Relaxed structures from a DFT study of an adlayer of atomic O on Al-terminated γ-TiAl(110)

They can include metastable forms and reference structures, such as a clean host or a free molecule. Learned potentials proposed many of the starting structures, and made any amorphous part.

A slab (Al48O9Ti36), relaxed in rev-vdW-DF2 with the first 48 atoms held:
93
Lattice="12.1905 0 0 -4.0635 11.2331 0 0 0 25" pbc="T T F"
Al 0 1.404 6
Al 4.064 1.404 6
Al 8.127 1.404 6
Al 0 4.212 6
Al 4.064 4.212 6
Al 8.127 4.212 6
Al 0 7.021 6
Al 4.064 7.021 6
Al 8.127 7.021 6
Al 0 9.829 6
Al 4.064 9.829 6
Al 8.127 9.829 6
Ti 2.032 0 7.404
Ti 6.095 0 7.404
Ti 10.159 0 7.404
Ti 2.032 2.808 7.404
Ti 6.095 2.808 7.404
Ti 10.159 2.808 7.404
Ti -2.032 5.617 7.404
Ti 2.032 5.617 7.404
Ti 6.095 5.617 7.404
Ti -2.032 8.425 7.404
Ti 2.032 8.425 7.404
Ti 6.095 8.425 7.404
Al 0 1.404 8.808
Al 4.064 1.404 8.808
Al 8.127 1.404 8.808
Al 0 4.212 8.808
Al 4.064 4.212 8.808
Al 8.127 4.212 8.808
Al 0 7.021 8.808
Al 4.064 7.021 8.808
Al 8.127 7.021 8.808
Al 0 9.829 8.808
Al 4.064 9.829 8.808
Al 8.127 9.829 8.808
Ti 2.032 0 10.212
Ti 6.095 0 10.212
Ti 10.159 0 10.212
Ti 2.032 2.808 10.212
Ti 6.095 2.808 10.212
Ti 10.159 2.808 10.212
Ti -2.032 5.617 10.212
Ti 2.032 5.617 10.212
Ti 6.095 5.617 10.212
Ti -2.032 8.425 10.212
Ti 2.032 8.425 10.212
Ti 6.095 8.425 10.212
Al 8.116 7.026 11.503
Al 4.016 1.302 11.618
Al 8.103 1.477 11.636
Al 4.062 4.206 11.592
Al 8.114 4.23 11.577
Al 0.04 7.011 11.638
Al 4.089 7.02 11.616
Al 4.07 9.829 11.594
Al 8.127 9.844 11.58
Al -0.001 1.436 11.704
Al 0.012 4.199 11.688
Al 0.001 9.816 11.664
Ti 10.049 0.158 12.919
Ti 5.915 2.667 12.944
Ti 6.107 5.628 12.926
Ti 6.126 8.407 12.918
Ti 2.177 2.779 13.046
Ti -2.029 5.641 12.994
Ti -2.026 8.402 12.979
Ti 2.194 5.606 13.1
Ti 2.17 8.412 13.095
Ti 2.156 11.184 13.069
Ti 9.86 2.937 13.408
Ti -2.336 11.182 13.401
O 8.42 4.784 13.495
O 8.483 9.333 13.503
Al 4.016 1.226 14.324
Al 0.029 7.031 14.33
Al 0.014 9.773 14.332
Al -0.106 1.715 14.405
O 5.999 4.109 14.443
Al 0.062 4.321 14.356
Al 4.064 7.005 14.438
O 6.019 9.938 14.414
Al 7.93 1.273 14.476
Al 4.072 4.13 14.479
Al 4.098 9.819 14.464
O 5.966 7.028 14.595
O 0.456 0.15 15.102
Al 7.698 4.262 15.094
Al 7.717 9.86 15.081
O 8.619 2.769 15.151
Al 7.245 7.057 15.833
O 7.765 5.511 16.264
O 7.769 8.606 16.251

A slab (Al48O9Ti36), relaxed in rev-vdW-DF2 with the first 48 atoms held:
93
Lattice="12.1905 0 0 -4.0635 11.2331 0 0 0 25" pbc="T T F"
Al 0 1.404 6
Al 4.064 1.404 6
Al 8.127 1.404 6
Al 0 4.212 6
Al 4.064 4.212 6
Al 8.127 4.212 6
Al 0 7.021 6
Al 4.064 7.021 6
Al 8.127 7.021 6
Al 0 9.829 6
Al 4.064 9.829 6
Al 8.127 9.829 6
Ti 2.032 0 7.404
Ti 6.095 0 7.404
Ti 10.159 0 7.404
Ti 2.032 2.808 7.404
Ti 6.095 2.808 7.404
Ti 10.159 2.808 7.404
Ti -2.032 5.617 7.404
Ti 2.032 5.617 7.404
Ti 6.095 5.617 7.404
Ti -2.032 8.425 7.404
Ti 2.032 8.425 7.404
Ti 6.095 8.425 7.404
Al 0 1.404 8.808
Al 4.064 1.404 8.808
Al 8.127 1.404 8.808
Al 0 4.212 8.808
Al 4.064 4.212 8.808
Al 8.127 4.212 8.808
Al 0 7.021 8.808
Al 4.064 7.021 8.808
Al 8.127 7.021 8.808
Al 0 9.829 8.808
Al 4.064 9.829 8.808
Al 8.127 9.829 8.808
Ti 2.032 0 10.212
Ti 6.095 0 10.212
Ti 10.159 0 10.212
Ti 2.032 2.808 10.212
Ti 6.095 2.808 10.212
Ti 10.159 2.808 10.212
Ti -2.032 5.617 10.212
Ti 2.032 5.617 10.212
Ti 6.095 5.617 10.212
Ti -2.032 8.425 10.212
Ti 2.032 8.425 10.212
Ti 6.095 8.425 10.212
Al 4.07 1.393 11.613
Al -0.038 4.209 11.623
Al 4.079 4.219 11.609
Al 8.183 4.16 11.621
Al 0.002 7.026 11.634
Al 8.1 6.953 11.607
Al 4.06 7.093 11.642
Al 8.108 9.82 11.579
Al -0.023 1.413 11.652
Al 8.16 1.356 11.699
Al 0.004 9.82 11.658
Al 4.063 9.852 11.714
Ti 2.074 2.829 12.839
Ti -2.06 11.201 12.826
Ti 2.083 5.696 12.906
Ti -2.139 8.367 12.855
Ti 6.09 2.699 12.989
Ti 10.144 5.571 13.046
Ti 6.202 8.405 13.029
Ti 6 5.604 13.064
Ti 10.237 2.74 13.251
Ti 1.904 8.462 13.264
Ti 6.34 11.149 13.283
Ti 5.864 0.028 13.35
O 6.406 4.135 14.272
Al 8.146 6.906 14.328
Al 8.156 1.283 14.375
O 1.872 4.238 14.397
Al -0.176 6.926 14.36
Al 4.097 7.116 14.369
Al 4.119 9.823 14.374
O 2.038 1.381 14.47
Al 8.24 4.145 14.453
Al 0.032 4.377 14.51
O -2.081 9.788 14.498
Al -0.276 9.796 14.534
Al 0.235 1.395 14.566
Al 8.254 9.521 14.619
Al 3.854 1.647 14.764
Al 3.7 4.493 14.83
O 4.571 0.053 15.024
O 0.631 8.384 15.01
O 7.597 11.12 15.018
O -0.604 2.831 15.063
O 4.065 3.059 15.719

A slab (Al48O9Ti36), relaxed in rev-vdW-DF2 with the first 48 atoms held:
93
Lattice="12.1905 0 0 -4.0635 11.2331 0 0 0 25" pbc="T T F"
Al 0 1.404 6
Al 4.064 1.404 6
Al 8.127 1.404 6
Al 0 4.212 6
Al 4.064 4.212 6
Al 8.127 4.212 6
Al 0 7.021 6
Al 4.064 7.021 6
Al 8.127 7.021 6
Al 0 9.829 6
Al 4.064 9.829 6
Al 8.127 9.829 6
Ti 2.032 0 7.404
Ti 6.095 0 7.404
Ti 10.159 0 7.404
Ti 2.032 2.808 7.404
Ti 6.095 2.808 7.404
Ti 10.159 2.808 7.404
Ti -2.032 5.617 7.404
Ti 2.032 5.617 7.404
Ti 6.095 5.617 7.404
Ti -2.032 8.425 7.404
Ti 2.032 8.425 7.404
Ti 6.095 8.425 7.404
Al 0 1.404 8.808
Al 4.064 1.404 8.808
Al 8.127 1.404 8.808
Al 0 4.212 8.808
Al 4.064 4.212 8.808
Al 8.127 4.212 8.808
Al 0 7.021 8.808
Al 4.064 7.021 8.808
Al 8.127 7.021 8.808
Al 0 9.829 8.808
Al 4.064 9.829 8.808
Al 8.127 9.829 8.808
Ti 2.032 0 10.212
Ti 6.095 0 10.212
Ti 10.159 0 10.212
Ti 2.032 2.808 10.212
Ti 6.095 2.808 10.212
Ti 10.159 2.808 10.212
Ti -2.032 5.617 10.212
Ti 2.032 5.617 10.212
Ti 6.095 5.617 10.212
Ti -2.032 8.425 10.212
Ti 2.032 8.425 10.212
Ti 6.095 8.425 10.212
Al 4.071 4.221 11.544
Al -0.007 1.408 11.643
Al 4.072 1.373 11.569
Al 0.014 7.006 11.633
Al 4.083 7.121 11.622
Al 0.019 9.809 11.639
Al 8.098 9.809 11.634
Al 8.124 1.397 11.727
Al -0.009 4.217 11.658
Al 8.125 4.171 11.696
Al 8.089 6.953 11.654
Al 4.069 9.873 11.713
Ti 2.12 2.809 12.808
Ti -2.074 8.339 12.828
Ti -2.017 11.213 12.812
Ti 2.167 5.689 12.874
Ti 5.892 2.783 13.05
Ti 5.946 5.582 12.982
Ti 10.328 0.013 13.241
Ti -1.996 5.561 13.214
Ti 6.189 8.407 13.192
Ti 1.99 8.497 13.189
Ti 5.862 0.058 13.3
Ti 10.296 2.773 13.279
Al 0.034 7.013 14.31
Al 8.056 1.401 14.387
Al 7.972 4.091 14.36
O 2.062 4.252 14.442
Al 8.053 6.729 14.391
Al 4.069 7.107 14.353
Al 4.07 9.899 14.38
Al 0.274 1.381 14.496
O 2.075 1.383 14.499
Al 0.251 4.271 14.471
Al 4 4.33 14.524
O -2.071 9.73 14.527
Al 8.306 9.7 14.533
Al 3.916 1.646 14.607
Al -0.262 9.783 14.561
O 4.584 0.052 14.994
O -0.589 2.815 14.981
O -0.718 5.604 15.036
O 7.423 8.288 15.004
O 7.541 11.193 15.021
O 0.681 8.436 15.095

A slab (Al48O12Ti36), relaxed in rev-vdW-DF2 with the first 48 atoms held:
96
Lattice="12.1905 0 0 -4.0635 11.2331 0 0 0 25" pbc="T T F"
Al 0 1.404 6
Al 4.064 1.404 6
Al 8.127 1.404 6
Al 0 4.212 6
Al 4.064 4.212 6
Al 8.127 4.212 6
Al 0 7.021 6
Al 4.064 7.021 6
Al 8.127 7.021 6
Al 0 9.829 6
Al 4.064 9.829 6
Al 8.127 9.829 6
Ti 2.032 0 7.404
Ti 6.095 0 7.404
Ti 10.159 0 7.404
Ti 2.032 2.808 7.404
Ti 6.095 2.808 7.404
Ti 10.159 2.808 7.404
Ti -2.032 5.617 7.404
Ti 2.032 5.617 7.404
Ti 6.095 5.617 7.404
Ti -2.032 8.425 7.404
Ti 2.032 8.425 7.404
Ti 6.095 8.425 7.404
Al 0 1.404 8.808
Al 4.064 1.404 8.808
Al 8.127 1.404 8.808
Al 0 4.212 8.808
Al 4.064 4.212 8.808
Al 8.127 4.212 8.808
Al 0 7.021 8.808
Al 4.064 7.021 8.808
Al 8.127 7.021 8.808
Al 0 9.829 8.808
Al 4.064 9.829 8.808
Al 8.127 9.829 8.808
Ti 2.032 0 10.212
Ti 6.095 0 10.212
Ti 10.159 0 10.212
Ti 2.032 2.808 10.212
Ti 6.095 2.808 10.212
Ti 10.159 2.808 10.212
Ti -2.032 5.617 10.212
Ti 2.032 5.617 10.212
Ti 6.095 5.617 10.212
Ti -2.032 8.425 10.212
Ti 2.032 8.425 10.212
Ti 6.095 8.425 10.212
Al 8.102 4.23 11.529
Al -0.004 1.447 11.634
Al 4.019 1.353 11.626
Al 8.09 1.438 11.591
Al 4.019 4.143 11.615
Al 4.061 6.985 11.557
Al 8.127 7.044 11.601
Al 0.029 9.771 11.631
Al 4.047 9.839 11.56
Al 8.131 9.84 11.611
Al 0.012 4.207 11.71
Al 0.027 6.997 11.666
Ti 9.988 0.093 12.93
Ti 5.974 2.677 12.916
Ti 5.986 5.535 12.881
Ti 5.951 8.397 12.868
Ti 10.113 5.634 13.035
Ti -1.969 11.144 13.008
Ti 2.101 11.159 13.023
Ti 2.219 5.612 13.078
Ti -2.047 8.383 13.061
Ti 2.232 8.365 13.077
Ti 9.73 2.89 13.331
O 0.709 1.253 13.353
O 8.408 4.515 13.407
Ti 2.067 2.765 13.479
O -3.505 9.849 13.508
O 8.678 7.072 13.559
Al 0.111 7.053 14.319
Al 0.08 9.721 14.301
O 6.006 9.85 14.344
Al 4.128 1.226 14.358
Al -0.09 4.432 14.438
O 6.029 6.987 14.401
Al 7.889 1.193 14.488
O 5.99 4.064 14.47
Al 4.104 4.152 14.514
Al 4.122 6.973 14.467
Al 4.086 9.777 14.471
Al -0.372 1.679 14.811
O 0.806 3.028 15.093
Al 7.702 4.183 15.08
Al 7.71 9.974 15.143
O 8.569 2.666 15.175
Al 7.727 7.037 15.208
O 11.89 0.299 15.812
O 7.963 5.553 16.022
O 7.999 8.525 15.965

A slab (Al48O12Ti36), relaxed in rev-vdW-DF2 with the first 48 atoms held:
96
Lattice="12.1905 0 0 -4.0635 11.2331 0 0 0 25" pbc="T T F"
Al 0 1.404 6
Al 4.064 1.404 6
Al 8.127 1.404 6
Al 0 4.212 6
Al 4.064 4.212 6
Al 8.127 4.212 6
Al 0 7.021 6
Al 4.064 7.021 6
Al 8.127 7.021 6
Al 0 9.829 6
Al 4.064 9.829 6
Al 8.127 9.829 6
Ti 2.032 0 7.404
Ti 6.095 0 7.404
Ti 10.159 0 7.404
Ti 2.032 2.808 7.404
Ti 6.095 2.808 7.404
Ti 10.159 2.808 7.404
Ti -2.032 5.617 7.404
Ti 2.032 5.617 7.404
Ti 6.095 5.617 7.404
Ti -2.032 8.425 7.404
Ti 2.032 8.425 7.404
Ti 6.095 8.425 7.404
Al 0 1.404 8.808
Al 4.064 1.404 8.808
Al 8.127 1.404 8.808
Al 0 4.212 8.808
Al 4.064 4.212 8.808
Al 8.127 4.212 8.808
Al 0 7.021 8.808
Al 4.064 7.021 8.808
Al 8.127 7.021 8.808
Al 0 9.829 8.808
Al 4.064 9.829 8.808
Al 8.127 9.829 8.808
Ti 2.032 0 10.212
Ti 6.095 0 10.212
Ti 10.159 0 10.212
Ti 2.032 2.808 10.212
Ti 6.095 2.808 10.212
Ti 10.159 2.808 10.212
Ti -2.032 5.617 10.212
Ti 2.032 5.617 10.212
Ti 6.095 5.617 10.212
Ti -2.032 8.425 10.212
Ti 2.032 8.425 10.212
Ti 6.095 8.425 10.212
Al 8.096 4.286 11.544
Al 0.028 1.392 11.621
Al 4.055 1.415 11.599
Al 8.095 1.443 11.562
Al 4.022 4.186 11.608
Al 0.019 6.976 11.576
Al 4.044 7.028 11.575
Al 0.023 9.808 11.566
Al 4.037 9.83 11.59
Al 0.03 4.16 11.661
Al 8.095 7.053 11.707
Al 8.165 9.829 11.651
Ti 6.125 0.017 12.926
Ti 6.012 2.803 12.884
Ti 1.999 8.373 12.876
Ti 9.936 2.949 13.039
Ti -1.889 5.603 13.008
Ti 2.095 5.579 12.964
Ti 5.926 5.696 13.015
Ti -1.84 8.399 13.037
Ti -1.843 11.194 13.004
Ti 9.831 0.082 13.143
Ti 5.896 8.434 13.097
O 0.757 1.257 13.346
Ti 2.139 2.783 13.395
O -3.263 9.8 13.43
O 8.579 4.297 13.475
O 7.266 7.05 13.559
O 10.488 1.579 14.238
Al 3.88 7.039 14.328
Al 0.115 7.051 14.347
Al 0.157 9.792 14.293
O 6.43 9.881 14.267
Al 4.198 1.333 14.358
O 5.999 4.224 14.423
Al 0.034 4.441 14.447
Al 4.068 4.26 14.51
Al 3.597 9.73 14.487
Al 7.355 1.166 14.863
Al -0.052 1.502 14.97
Al 8.593 6.93 14.989
Al 8.077 9.863 15.106
O 0.791 3.022 15.154
Al 7.71 4.126 15.156
O 7.913 2.522 15.729
O 8.543 8.408 15.822
O 0.186 0.119 15.902
O 8.201 5.546 15.918

A slab (Al48O12Ti36), relaxed in rev-vdW-DF2 with the first 48 atoms held:
96
Lattice="12.1905 0 0 -4.0635 11.2331 0 0 0 25" pbc="T T F"
Al 0 1.404 6
Al 4.064 1.404 6
Al 8.127 1.404 6
Al 0 4.212 6
Al 4.064 4.212 6
Al 8.127 4.212 6
Al 0 7.021 6
Al 4.064 7.021 6
Al 8.127 7.021 6
Al 0 9.829 6
Al 4.064 9.829 6
Al 8.127 9.829 6
Ti 2.032 0 7.404
Ti 6.095 0 7.404
Ti 10.159 0 7.404
Ti 2.032 2.808 7.404
Ti 6.095 2.808 7.404
Ti 10.159 2.808 7.404
Ti -2.032 5.617 7.404
Ti 2.032 5.617 7.404
Ti 6.095 5.617 7.404
Ti -2.032 8.425 7.404
Ti 2.032 8.425 7.404
Ti 6.095 8.425 7.404
Al 0 1.404 8.808
Al 4.064 1.404 8.808
Al 8.127 1.404 8.808
Al 0 4.212 8.808
Al 4.064 4.212 8.808
Al 8.127 4.212 8.808
Al 0 7.021 8.808
Al 4.064 7.021 8.808
Al 8.127 7.021 8.808
Al 0 9.829 8.808
Al 4.064 9.829 8.808
Al 8.127 9.829 8.808
Ti 2.032 0 10.212
Ti 6.095 0 10.212
Ti 10.159 0 10.212
Ti 2.032 2.808 10.212
Ti 6.095 2.808 10.212
Ti 10.159 2.808 10.212
Ti -2.032 5.617 10.212
Ti 2.032 5.617 10.212
Ti 6.095 5.617 10.212
Ti -2.032 8.425 10.212
Ti 2.032 8.425 10.212
Ti 6.095 8.425 10.212
Al 8.101 1.432 11.485
Al 8.083 4.306 11.489
Al 0.028 1.403 11.626
Al 4.074 1.441 11.624
Al 4.03 4.191 11.617
Al 0.035 6.987 11.592
Al 4.031 7.06 11.554
Al 0.039 9.856 11.568
Al 4.035 9.872 11.564
Al 0.025 4.204 11.684
Al 8.094 7.051 11.735
Al 8.176 9.831 11.681
Ti 6.113 2.908 12.91
Ti 2.029 8.457 12.862
Ti 6.183 0.115 12.954
Ti 9.92 3.033 13.002
Ti 2.116 5.616 12.952
Ti 5.85 5.755 13.013
Ti -1.791 8.439 13.009
Ti -1.853 11.218 13.038
Ti 9.856 0.184 13.075
Ti 5.842 8.487 13.08
Ti -1.853 5.721 13.229
O 8.082 3.666 13.307
O 0.727 1.269 13.367
Ti 2.115 2.803 13.401
O 7.205 7.103 13.545
O -3.271 9.788 13.505
O 10.447 1.679 14.239
O 6.331 9.959 14.248
Al 3.83 7.099 14.346
Al 0.195 9.865 14.286
Al 4.21 1.403 14.358
Al 0.203 7.136 14.372
Al 4.049 4.298 14.523
Al 0.116 4.48 14.474
O 5.957 4.396 14.55
Al 3.581 9.799 14.553
Al 8.614 7.118 14.8
Al 7.231 1.221 15.047
Al -0.099 1.53 14.981
Al 7.702 4.096 15.065
O 8.813 5.424 15.138
Al 7.956 9.872 15.138
O 0.784 3.025 15.191
O 0.092 0.134 15.915
O 7.764 2.601 15.915
O 8.203 8.359 15.889

A slab (Al48O12Ti36), relaxed in rev-vdW-DF2 with the first 48 atoms held:
96
Lattice="12.1905 0 0 -4.0635 11.2331 0 0 0 25" pbc="T T F"
Al 0 1.404 6
Al 4.064 1.404 6
Al 8.127 1.404 6
Al 0 4.212 6
Al 4.064 4.212 6
Al 8.127 4.212 6
Al 0 7.021 6
Al 4.064 7.021 6
Al 8.127 7.021 6
Al 0 9.829 6
Al 4.064 9.829 6
Al 8.127 9.829 6
Ti 2.032 0 7.404
Ti 6.095 0 7.404
Ti 10.159 0 7.404
Ti 2.032 2.808 7.404
Ti 6.095 2.808 7.404
Ti 10.159 2.808 7.404
Ti -2.032 5.617 7.404
Ti 2.032 5.617 7.404
Ti 6.095 5.617 7.404
Ti -2.032 8.425 7.404
Ti 2.032 8.425 7.404
Ti 6.095 8.425 7.404
Al 0 1.404 8.808
Al 4.064 1.404 8.808
Al 8.127 1.404 8.808
Al 0 4.212 8.808
Al 4.064 4.212 8.808
Al 8.127 4.212 8.808
Al 0 7.021 8.808
Al 4.064 7.021 8.808
Al 8.127 7.021 8.808
Al 0 9.829 8.808
Al 4.064 9.829 8.808
Al 8.127 9.829 8.808
Ti 2.032 0 10.212
Ti 6.095 0 10.212
Ti 10.159 0 10.212
Ti 2.032 2.808 10.212
Ti 6.095 2.808 10.212
Ti 10.159 2.808 10.212
Ti -2.032 5.617 10.212
Ti 2.032 5.617 10.212
Ti 6.095 5.617 10.212
Ti -2.032 8.425 10.212
Ti 2.032 8.425 10.212
Ti 6.095 8.425 10.212
Al 4.056 1.385 11.548
Al 4.04 4.23 11.519
Al 4.072 7.047 11.574
Al 0.008 9.819 11.595
Al -0.043 1.389 11.661
Al 8.209 1.453 11.656
Al -0.022 4.207 11.708
Al 8.141 4.238 11.738
Al -0.005 7.013 11.672
Al 8.132 7.014 11.732
Al 8.108 9.78 11.69
Al 4.091 9.872 11.652
Ti 2.114 2.759 12.849
Ti 2.123 5.618 12.837
Ti 2.072 8.458 12.826
Ti 6.054 0.106 12.859
Ti -1.982 11.158 12.915
Ti 5.793 2.851 13.065
Ti 5.859 5.572 13.081
Ti 6.072 11.223 13.112
Ti 5.861 8.368 13.218
Ti -1.785 8.487 13.269
Ti 10.27 2.866 13.403
Ti -1.897 5.696 13.476
O 6.413 1.501 14.337
O 1.926 1.409 14.438
Al 7.967 7.167 14.418
Al 8.129 9.756 14.366
Al 0.098 1.141 14.539
Al 8.169 1.458 14.467
O 2.11 4.21 14.492
Al 7.884 4.408 14.499
Al 0.332 7.103 14.547
O 2.128 7.062 14.506
O 2.063 9.877 14.479
Al 0.323 4.161 14.554
Al 3.993 4.151 14.603
Al 3.97 6.82 14.614
Al 3.889 9.869 14.552
Al 0.222 10.143 14.644
Al 3.759 1.439 14.85
O 8.881 2.988 14.925
O 8.991 5.762 14.949
O -0.542 2.725 15.047
O 4.652 8.383 15.039
O -0.514 8.567 15.016
O 8.842 0.01 15.125
O -0.454 5.639 15.083

A slab (Al48O15Ti36), relaxed in rev-vdW-DF2 with the first 48 atoms held:
99
Lattice="12.1905 0 0 -4.0635 11.2331 0 0 0 25" pbc="T T F"
Al 0 1.404 6
Al 4.064 1.404 6
Al 8.127 1.404 6
Al 0 4.212 6
Al 4.064 4.212 6
Al 8.127 4.212 6
Al 0 7.021 6
Al 4.064 7.021 6
Al 8.127 7.021 6
Al 0 9.829 6
Al 4.064 9.829 6
Al 8.127 9.829 6
Ti 2.032 0 7.404
Ti 6.095 0 7.404
Ti 10.159 0 7.404
Ti 2.032 2.808 7.404
Ti 6.095 2.808 7.404
Ti 10.159 2.808 7.404
Ti -2.032 5.617 7.404
Ti 2.032 5.617 7.404
Ti 6.095 5.617 7.404
Ti -2.032 8.425 7.404
Ti 2.032 8.425 7.404
Ti 6.095 8.425 7.404
Al 0 1.404 8.808
Al 4.064 1.404 8.808
Al 8.127 1.404 8.808
Al 0 4.212 8.808
Al 4.064 4.212 8.808
Al 8.127 4.212 8.808
Al 0 7.021 8.808
Al 4.064 7.021 8.808
Al 8.127 7.021 8.808
Al 0 9.829 8.808
Al 4.064 9.829 8.808
Al 8.127 9.829 8.808
Ti 2.032 0 10.212
Ti 6.095 0 10.212
Ti 10.159 0 10.212
Ti 2.032 2.808 10.212
Ti 6.095 2.808 10.212
Ti 10.159 2.808 10.212
Ti -2.032 5.617 10.212
Ti 2.032 5.617 10.212
Ti 6.095 5.617 10.212
Ti -2.032 8.425 10.212
Ti 2.032 8.425 10.212
Ti 6.095 8.425 10.212
Al 8.091 4.262 11.549
Al 0.022 1.385 11.6
Al 4.045 1.381 11.581
Al 8.089 1.394 11.615
Al 0.009 4.16 11.624
Al 4.033 4.169 11.574
Al -0.018 6.949 11.582
Al 4.048 7.054 11.583
Al 0.02 9.77 11.572
Al 4.046 9.79 11.615
Al 8.131 7.037 11.65
Al 8.138 9.815 11.651
Ti 5.976 2.753 12.865
Ti 2.101 5.541 12.907
Ti 5.864 5.741 12.948
Ti 1.971 8.271 12.898
Ti 2.028 11.124 12.935
Ti -1.986 5.539 13.034
Ti -1.898 8.351 13.048
Ti -1.878 11.154 12.985
Ti 5.909 11.2 13.004
O 0.756 1.261 13.316
Ti 2.14 2.759 13.273
Ti 9.596 2.802 13.409
O 8.448 4.443 13.44
O -3.333 9.803 13.44
O 8.824 7.003 13.482
Ti 5.146 8.468 13.796
Al 4.146 1.296 14.315
O 10.542 1.423 14.264
O 6.295 7.043 14.314
Al 0.047 9.749 14.319
O 6.332 9.857 14.332
O 5.931 4.187 14.394
Al -0.166 4.292 14.366
Al -0.068 6.985 14.427
Al 4.038 4.177 14.53
O 1.764 6.821 14.528
Al 7.502 1.11 14.663
Al 0.006 1.47 14.965
O 0.767 3.037 15.143
Al 7.619 4.185 15.071
Al 7.939 6.988 15.141
Al 2.8 9.818 15.068
Al 8.013 9.865 15.116
O 8.278 2.573 15.208
O 3.855 8.36 15.314
Al 3.369 6.588 15.362
O 0.275 0.097 15.899
O 8.345 8.422 15.927
O 8.03 5.513 16.009

A slab (Al48O15Ti36), relaxed in rev-vdW-DF2 with the first 48 atoms held:
99
Lattice="12.1905 0 0 -4.0635 11.2331 0 0 0 25" pbc="T T F"
Al 0 1.404 6
Al 4.064 1.404 6
Al 8.127 1.404 6
Al 0 4.212 6
Al 4.064 4.212 6
Al 8.127 4.212 6
Al 0 7.021 6
Al 4.064 7.021 6
Al 8.127 7.021 6
Al 0 9.829 6
Al 4.064 9.829 6
Al 8.127 9.829 6
Ti 2.032 0 7.404
Ti 6.095 0 7.404
Ti 10.159 0 7.404
Ti 2.032 2.808 7.404
Ti 6.095 2.808 7.404
Ti 10.159 2.808 7.404
Ti -2.032 5.617 7.404
Ti 2.032 5.617 7.404
Ti 6.095 5.617 7.404
Ti -2.032 8.425 7.404
Ti 2.032 8.425 7.404
Ti 6.095 8.425 7.404
Al 0 1.404 8.808
Al 4.064 1.404 8.808
Al 8.127 1.404 8.808
Al 0 4.212 8.808
Al 4.064 4.212 8.808
Al 8.127 4.212 8.808
Al 0 7.021 8.808
Al 4.064 7.021 8.808
Al 8.127 7.021 8.808
Al 0 9.829 8.808
Al 4.064 9.829 8.808
Al 8.127 9.829 8.808
Ti 2.032 0 10.212
Ti 6.095 0 10.212
Ti 10.159 0 10.212
Ti 2.032 2.808 10.212
Ti 6.095 2.808 10.212
Ti 10.159 2.808 10.212
Ti -2.032 5.617 10.212
Ti 2.032 5.617 10.212
Ti 6.095 5.617 10.212
Ti -2.032 8.425 10.212
Ti 2.032 8.425 10.212
Ti 6.095 8.425 10.212
Al 4.028 9.829 11.549
Al 4.077 1.406 11.566
Al 8.097 1.474 11.588
Al 0.036 4.124 11.609
Al 4.112 4.267 11.603
Al 8.061 4.266 11.614
Al 0.035 7.039 11.556
Al 4.068 6.974 11.588
Al 0.028 9.831 11.554
Al -0.049 1.362 11.662
Al 8.087 7.044 11.654
Al 8.236 9.828 11.726
Ti 6.098 0.019 12.841
Ti 2.215 2.833 12.933
Ti 6.037 2.901 12.948
Ti 2.014 5.608 12.873
Ti 2.047 8.397 12.854
Ti 9.847 0.025 13.043
Ti 10.087 2.789 13.04
Ti -1.627 5.583 13.103
Ti 5.778 8.409 13.07
Ti -1.739 11.204 13.148
Ti -1.708 8.453 13.17
O 7.369 7.244 13.385
O 11.341 1.329 13.51
Ti 5.991 5.654 13.47
O -3.209 9.818 13.568
O 1.696 1.452 14.212
O 9.678 4.292 14.213
O 6.391 9.847 14.214
O -2.32 6.982 14.283
O 6.09 1.337 14.4
O 2.138 7.042 14.444
O 1.974 9.837 14.393
O 2.186 4.262 14.49
Al 7.938 1.343 14.574
Al 7.953 3.966 14.605
Al 4.06 4.154 14.589
Al 3.98 7.056 14.567
Al 0.133 9.861 14.557
Al 4.275 1.427 14.744
Al 3.82 9.83 14.667
Al 0.311 7.112 14.829
Al 0.428 4.51 14.985
Al 8.22 6.996 14.997
Al 0.128 1.511 15.115
O 7.341 5.487 15.208
Al 7.925 9.84 15.191
O -0.178 3.092 15.695
O 12.152 0.085 16.006
O 8.073 8.345 15.998
